Relaxed structures: Cmcm TaB(001) on Cmcm NbB(001)

1 cell of TaB(001) on 1 of NbB(001), with [100] along [100]; the film is strained by +0.7% and +0.6% in the plane and −0.2% along its normal. The learned potential PET-MAD placed the film on the substrate, for up to three pairs of terminations. DFT then relaxed up to 6 Å on each side of the interface, with the rest of the substrate held and the rest of the film rigid, and the same atoms of each slab alone.

The interface (16 B, 8 Nb and 8 Ta atoms), relaxed in r2SCAN+rVV10:
32
Lattice="3.2922 0 0 1.6461 4.3624 0 0 0 38.4" pbc="T T F"
Nb 3.293 1.194 7.421
B 3.293 3.954 7.502
Nb 1.647 3.082 8.927
B 1.645 0.54 8.998
Nb 3.292 1.273 10.548
B 3.292 3.857 10.566
B 1.646 0.513 12.14
Nb 1.646 3.094 12.14
Nb 3.299 1.273 13.72
B 3.297 3.857 13.717
B 1.648 0.52 15.296
Nb 1.643 3.105 15.302
Nb 3.302 1.276 16.884
B 3.296 3.859 16.88
B 1.647 0.521 18.459
Nb 1.643 3.1 18.456
Ta 3.299 1.272 20.03
B 3.295 3.848 20.035
B 1.649 0.528 21.599
Ta 1.642 3.098 21.6
Ta 3.3 1.274 23.167
B 3.296 3.847 23.169
B 1.648 0.529 24.737
Ta 1.646 3.104 24.733
Ta 3.299 1.282 26.302
B 3.299 3.854 26.302
B 1.653 0.53 27.863
Ta 1.653 3.106 27.871
B 3.299 3.823 29.412
Ta 3.3 1.286 29.495
B 1.655 0.428 30.921
Ta 1.653 3.173 30.973

The slab of Cmcm NbB(001) alone (8 B and 8 Nb atoms), relaxed in r2SCAN+rVV10:
16
Lattice="3.2922 0 0 1.6461 4.3624 0 0 0 25.6" pbc="T T F"
Nb 3.293 1.194 7.289
B 3.293 3.954 7.371
Nb 1.647 3.082 8.795
B 1.645 0.54 8.867
Nb 3.292 1.273 10.417
B 3.292 3.857 10.435
B 1.646 0.513 12.009
Nb 1.646 3.094 12.009
Nb 3.298 1.272 13.596
B 3.296 3.864 13.578
B 1.651 0.521 15.163
Nb 1.648 3.115 15.174
B 3.295 3.832 16.714
Nb 3.3 1.294 16.802
B 1.65 0.427 18.212
Nb 1.65 3.171 18.271

The strained slab of Cmcm TaB(001) alone (8 B and 8 Ta atoms), relaxed in r2SCAN+rVV10:
16
Lattice="3.2922 0 0 1.6461 4.3624 0 0 0 24" pbc="T T F"
Ta 3.289 1.208 6.591
B 3.288 3.942 6.602
Ta 1.64 3.083 8.02
B 1.645 0.545 8.116
Ta 3.293 1.261 9.644
B 3.287 3.842 9.65
B 1.643 0.514 11.227
Ta 1.639 3.102 11.207
Ta 3.294 1.277 12.784
B 3.294 3.849 12.784
B 1.648 0.525 14.345
Ta 1.648 3.1 14.353
B 3.294 3.818 15.894
Ta 3.296 1.28 15.977
B 1.65 0.423 17.403
Ta 1.649 3.168 17.455
